Relaxed crystal structures

Pb2TiO4 (Pnma), relaxed in HSE06:
{"group": "Pnma", "cell": {"a": 11.956, "b": 7.464, "c": 5.627}, "sites": [["Pb", "4a", 0, 0, 0], ["Pb", "4c", 0.2213, 0.25, 0.499], ["Ti", "4c", 0.4031, 0.25, 0.9312], ["O", "4c", 0.0418, 0.25, 0.7078], ["O", "4c", 0.411, 0.25, 0.2543], ["O", "8d", 0.1654, 0.5613, 0.2911]]}

Li4TiO4 (Cmcm), relaxed in HSE06:
{"group": "Cmcm", "cell": {"a": 7.883, "b": 7.36, "c": 6.116}, "sites": [["Li", "8e", 0.1597, 0, 0], ["Li", "8g", 0.1449, 0.2687, 0.25], ["Ti", "4c", 0, 0.6595, 0.25], ["O", "8f", 0, 0.2032, 0.5026], ["O", "8g", 0.1971, 0.5318, 0.25]]}

Cs2TiO3 (Cmcm), relaxed in HSE06:
{"group": "Cmcm", "cell": {"a": 11.154, "b": 7.719, "c": 5.546}, "sites": [["Cs", "8g", 0.1622, 0.1563, 0.25], ["Ti", "4c", 0, 0.5754, 0.25], ["O", "4c", 0, 0.8029, 0.25], ["O", "8e", 0.3877, 0, 0]]}

Na4TiO4 (P-1), relaxed in HSE06:
{"group": "P-1", "cell": {"a": 5.74, "b": 5.758, "c": 8.676, "alpha": 81.99, "beta": 71.49, "gamma": 68.36}, "sites": [["Na", "2i", 0.0198, 0.2653, 0.4364], ["Na", "2i", 0.1114, 0.7235, 0.1839], ["Na", "2i", 0.2588, 0.2411, 0.0106], ["Na", "2i", 0.4423, 0.2442, 0.6002], ["Ti", "2i", 0.3419, 0.7205, 0.7584], ["O", "2i", 0.1378, 0.5276, 0.8048], ["O", "2i", 0.2059, 0.9745, 0.6254], ["O", "2i", 0.3351, 0.4692, 0.3632], ["O", "2i", 0.3509, 0.8401, 0.9367]]}

K6Ti2O7 (P21/c), relaxed in HSE06:
{"group": "P2_1/c", "cell": {"a": 6.574, "b": 9.291, "c": 11.401, "beta": 123.41}, "sites": [["K", "4e", 0.0938, 0.2048, 0.2222], ["K", "4e", 0.2915, 0.5283, 0.0408], ["K", "4e", 0.4435, 0.1564, 0.0675], ["Ti", "4e", 0.1907, 0.6446, 0.6316], ["O", "2a", 0, 0, 0], ["O", "4e", -0.0011, 0.6998, 0.0722], ["O", "4e", 0.2653, 0.5965, 0.803], ["O", "4e", 0.4589, 0.6752, 0.6302]]}

ThO2 (Fm-3m), relaxed in HSE06:
{"group": "Fm-3m", "cell": {"a": 5.58}, "sites": [["Th", "4a", 0, 0, 0], ["O", "8c", 0.25, 0.25, 0.25]]}
